Relaxed surfaces of LiHf2N3 (C2/m)

Miller indices refer to the conventional cell with roughly a = 5.5 Å, b = 9.5 Å, c = 5.5 Å, beta = 109.5°. A slab's termination, or an adsorbate's site, needn't be the most stable one. Unless it was free, the lattice is the bulk crystal's, which may come from another functional.

A (10-1) slab (20 Hf, 10 Li and 30 N atoms), relaxed in r2SCAN:
60
Lattice="6.3367 0 0 0 9.5509 0 0 0 24.1815" pbc="T T F"
N 1.664 3.284 7.515
N 1.664 6.267 7.515
N 4.569 0 7.635
Li 0.033 1.565 7.626
Hf 3.107 1.603 7.62
Hf 3.107 7.948 7.62
Li 0.033 7.986 7.626
N 1.714 0 7.707
N 4.715 3.259 7.69
Hf 0.118 4.775 7.721
N 4.715 6.292 7.69
Hf 3.159 4.775 7.754
Hf 4.792 0 9.705
N 3.233 1.55 9.694
N 3.233 8.001 9.694
Hf 1.588 0 9.827
Hf 4.798 3.119 9.823
Li 1.638 3.19 9.834
N 6.294 4.775 9.784
Li 1.638 6.361 9.834
Hf 4.798 6.432 9.823
N 6.304 1.518 9.929
N 3.301 4.775 9.873
N 6.304 8.033 9.929
N 1.538 0 12.022
N 4.858 3.264 11.98
N 4.858 6.287 11.98
Li 3.22 1.505 12.091
Hf 0.051 1.592 12.091
Hf 0.051 4.775 12.091
Hf 3.22 4.775 12.091
Hf 0.051 7.959 12.091
Li 3.22 8.046 12.091
N 4.901 0 12.16
N 1.582 3.264 12.202
N 1.582 6.287 12.202
N 0.135 1.518 14.252
Li 4.801 3.19 14.347
N 3.139 4.775 14.308
Li 4.801 6.361 14.347
N 0.135 8.033 14.252
Hf 4.851 0 14.354
Hf 1.641 3.119 14.358
N 0.145 4.775 14.398
Hf 1.641 6.432 14.358
Hf 1.648 0 14.477
N 3.206 1.55 14.487
N 3.206 8.001 14.487
Hf 3.28 4.775 16.428
N 1.87 0 16.547
N 4.725 0 16.474
N 1.724 3.259 16.492
Hf 6.322 4.775 16.461
N 1.724 6.292 16.492
Li 0.069 1.565 16.555
Hf 3.332 1.603 16.562
Hf 3.332 7.948 16.562
Li 0.069 7.986 16.555
N 4.775 3.284 16.667
N 4.775 6.267 16.667

A (131) slab (20 Hf, 10 Li and 30 N atoms), relaxed in r2SCAN:
60
Lattice="7.0858 0 0 2.788 8.5554 0 0 0 24.1665" pbc="T T F"
N 5.204 5.41 7.509
N 3.852 8.077 7.516
N 3.992 0.987 7.637
Hf 4.649 3.313 7.618
Hf 6.118 0.383 7.672
Li 1.78 1.79 7.652
N 6.619 2.438 7.728
N 2.657 4 7.697
Li 7.376 4.627 7.693
Hf 3.152 6.064 7.705
N 8.156 6.861 7.691
Hf 5.886 7.476 7.692
N 5.97 0.404 9.742
N 4.584 3.136 9.695
Hf 3.858 1.089 9.823
Hf 6.734 2.519 9.808
Hf 2.49 3.9 9.783
Li 5.303 5.319 9.819
N 3.045 6.02 9.834
Hf 8.09 6.742 9.817
N 6.067 7.54 9.773
N 1.79 1.876 9.933
N 7.461 4.584 9.938
Li 3.807 8.193 9.886
Li 6.043 0.323 12.01
N 3.774 1 12.049
N 2.395 3.984 12.032
N 8.092 6.678 11.978
Hf 1.754 1.775 12.083
N 6.819 2.551 12.118
Hf 7.399 4.625 12.094
Hf 3.148 6.053 12.083
Hf 5.982 7.482 12.073
N 3.901 8.122 12.135
Li 4.551 3.228 12.157
N 5.289 5.428 12.189
N 1.718 1.675 14.233
N 5.92 7.522 14.228
Hf 6.735 2.462 14.343
Li 2.489 3.914 14.281
Hf 5.291 5.364 14.35
N 3.251 6.087 14.333
Li 8.079 6.787 14.348
Hf 3.86 1.032 14.359
N 4.624 3.147 14.424
N 7.315 4.567 14.394
Hf 3.805 8.206 14.384
N 6.01 0.415 14.471
N 3.975 1.113 16.439
Hf 5.945 0.238 16.548
Li 1.728 1.761 16.515
N 6.601 2.564 16.529
Hf 4.475 3.168 16.494
Hf 7.496 4.63 16.475
N 5.225 5.245 16.475
Hf 3.143 6.043 16.462
Li 6.005 7.479 16.473
N 3.638 8.107 16.469
N 2.444 4.03 16.65
N 8.177 6.696 16.657
